Relaxed structures: Fm-3m KCl(110) on Fd-3m Si(110)

3 cells of KCl(110) on 4 of Si(110), with [1-1-2] along [1-10]; the film is strained by +0.5% and +0.5% in the plane and −0.2% along its normal. The learned potential PET-MAD placed the film on the substrate, for up to three pairs of terminations. DFT then relaxed up to 6 Å on each side of the interface, with the rest of the substrate held and the rest of the film rigid, and the same atoms of each slab alone.

The interface (27 Cl, 8 H, 27 K and 96 Si atoms), relaxed in r2SCAN+rVV10:
158
Lattice="7.6806 0 0 0 10.862 0 0 0 56" pbc="T T F"
H 0.008 2.223 6.685
H 3.848 2.223 6.685
H 1.932 4.58 6.685
H 5.772 4.58 6.685
H 0.008 7.654 6.685
H 3.848 7.654 6.685
H 1.932 10.011 6.685
H 5.772 10.011 6.685
Si 1.927 0.02 7.9
Si 5.768 0.02 7.9
Si 0.008 1.355 7.902
Si 3.849 1.355 7.902
Si 1.927 5.451 7.9
Si 5.768 5.451 7.9
Si 0.008 6.786 7.902
Si 3.849 6.786 7.902
Si 0.006 2.723 9.801
Si 3.846 2.723 9.801
Si 1.927 4.077 9.8
Si 5.767 4.077 9.8
Si 0.006 8.154 9.801
Si 3.846 8.154 9.801
Si 1.927 9.508 9.8
Si 5.767 9.508 9.8
Si 1.922 0.004 11.715
Si 5.763 0.004 11.715
Si 0.004 1.359 11.713
Si 3.844 1.359 11.713
Si 1.922 5.435 11.715
Si 5.763 5.435 11.715
Si 0.004 6.79 11.713
Si 3.844 6.79 11.713
Si 0 2.716 13.628
Si 3.84 2.716 13.628
Si 1.92 4.073 13.628
Si 5.76 4.073 13.628
Si 0 8.146 13.628
Si 3.84 8.146 13.628
Si 1.92 9.504 13.628
Si 5.76 9.504 13.628
Si 1.92 0 15.548
Si 5.76 0 15.548
Si 0 1.358 15.548
Si 3.84 1.358 15.548
Si 1.92 5.431 15.548
Si 5.76 5.431 15.548
Si 0 6.789 15.548
Si 3.84 6.789 15.548
Si 0 2.716 17.468
Si 3.84 2.716 17.468
Si 1.92 4.073 17.468
Si 5.76 4.073 17.468
Si 0 8.146 17.468
Si 3.84 8.146 17.468
Si 1.92 9.504 17.468
Si 5.76 9.504 17.468
Si 1.92 0 19.389
Si 5.76 0 19.389
Si 0 1.358 19.389
Si 3.84 1.358 19.389
Si 1.92 5.431 19.389
Si 5.76 5.431 19.389
Si 0 6.789 19.389
Si 3.84 6.789 19.389
Si 0 2.716 21.309
Si 3.84 2.716 21.309
Si 1.92 4.073 21.309
Si 5.76 4.073 21.309
Si 0 8.146 21.309
Si 3.84 8.146 21.309
Si 1.92 9.504 21.309
Si 5.76 9.504 21.309
Si 1.92 0 23.229
Si 5.76 0 23.229
Si 0 1.358 23.229
Si 3.84 1.358 23.229
Si 1.92 5.431 23.229
Si 5.76 5.431 23.229
Si 0 6.789 23.229
Si 3.84 6.789 23.229
Si 3.84 2.699 25.148
Si 1.927 4.05 25.14
Si 5.761 4.031 25.108
Si 0.007 2.702 25.166
Si 0.012 8.177 25.166
Si 3.841 8.169 25.16
Si 5.763 9.55 25.179
Si 1.928 9.558 25.189
Si 7.662 6.628 27.004
Si 3.884 6.654 27.013
Si 1.96 0.092 27.103
Si 5.741 0.104 27.072
Si 5.772 5.288 27.058
Si 1.94 5.363 27.095
Si 0.013 1.407 27.154
Si 3.844 1.493 27.159
Si 7.598 8.494 28.288
Si 3.848 8.436 28.427
Si 7.607 2.918 29
Si 2.07 3.914 28.966
Si 1.875 9.5 28.962
Si 5.738 9.64 29.019
Si 3.99 2.589 29.241
Si 5.722 4.298 29.164
Cl 1.991 5.232 30.844
Cl 7.638 1.892 31.029
K 7.24 7.329 31.474
K 2.736 0.223 31.62
K 4.672 3.914 32.051
Cl 4.866 9.013 32.205
K 0.982 3.696 33.698
Cl 1.058 9.177 33.837
K 6.229 0.123 33.852
Cl 3.584 1.979 34.043
Cl 6.218 5.566 33.99
K 3.546 7.377 34.106
Cl 7.464 1.967 36.03
K 2.317 0.105 36.101
Cl 2.269 5.471 36.055
K 7.448 7.424 36.087
K 4.905 3.753 36.186
Cl 4.894 9.21 36.193
K 6.165 0.133 38.314
Cl 3.605 1.944 38.314
K 1.045 3.754 38.314
Cl 6.165 5.564 38.314
K 3.605 7.375 38.314
Cl 1.045 9.185 38.314
K 2.325 0.133 40.515
Cl 7.446 1.944 40.515
K 4.885 3.754 40.515
Cl 2.325 5.564 40.515
K 7.446 7.375 40.515
Cl 4.885 9.185 40.515
K 6.165 0.133 42.715
Cl 3.605 1.944 42.715
K 1.045 3.754 42.715
Cl 6.165 5.564 42.715
K 3.605 7.375 42.715
Cl 1.045 9.185 42.715
K 2.325 0.133 44.916
Cl 7.446 1.944 44.916
K 4.885 3.754 44.916
Cl 2.325 5.564 44.916
K 7.446 7.375 44.916
Cl 4.885 9.185 44.916
Cl 3.608 1.942 47.144
Cl 6.168 5.563 47.144
Cl 1.048 9.183 47.144
K 6.171 0.134 47.153
K 1.051 3.755 47.153
K 3.611 7.376 47.153
K 2.326 0.128 49.218
K 4.887 3.749 49.218
K 7.447 7.37 49.218
Cl 7.454 1.944 49.27
Cl 2.333 5.565 49.27
Cl 4.894 9.185 49.27

The strained slab of Fm-3m KCl(110) alone (27 Cl and 27 K atoms), relaxed in r2SCAN+rVV10:
54
Lattice="7.6806 0 0 0 10.862 0 0 0 30.72" pbc="T T F"
Cl 7.486 2.007 6.604
Cl 2.356 5.619 6.605
Cl 4.922 9.251 6.601
K 2.37 0.202 6.675
K 4.915 3.812 6.688
K 7.482 7.438 6.669
K 6.206 0.196 8.724
K 1.078 3.817 8.719
K 3.637 7.439 8.72
Cl 3.64 2.006 8.768
Cl 6.2 5.633 8.76
Cl 1.08 9.252 8.755
K 2.357 0.191 10.984
Cl 7.478 2.007 10.966
K 4.922 3.822 10.989
Cl 2.356 5.632 10.964
K 7.481 7.442 10.979
Cl 4.918 9.249 10.965
K 6.197 0.198 13.163
Cl 3.637 2.009 13.163
K 1.076 3.819 13.163
Cl 6.197 5.629 13.163
K 3.637 7.44 13.163
Cl 1.076 9.25 13.163
K 2.357 0.198 15.364
Cl 7.477 2.009 15.364
K 4.917 3.819 15.364
Cl 2.357 5.629 15.364
K 7.477 7.44 15.364
Cl 4.917 9.25 15.364
K 6.197 0.198 17.564
Cl 3.637 2.009 17.564
K 1.076 3.819 17.564
Cl 6.197 5.629 17.564
K 3.637 7.44 17.564
Cl 1.076 9.25 17.564
K 2.357 0.198 19.765
Cl 7.477 2.009 19.765
K 4.917 3.819 19.765
Cl 2.357 5.629 19.765
K 7.477 7.44 19.765
Cl 4.917 9.25 19.765
K 6.203 0.199 22.002
Cl 3.639 2.007 21.993
K 1.082 3.82 22.002
Cl 6.2 5.628 21.993
K 3.643 7.441 22.002
Cl 1.079 9.248 21.993
K 2.358 0.193 24.067
Cl 7.485 2.009 24.119
K 4.918 3.814 24.067
Cl 2.365 5.63 24.119
K 7.478 7.435 24.067
Cl 4.925 9.25 24.119
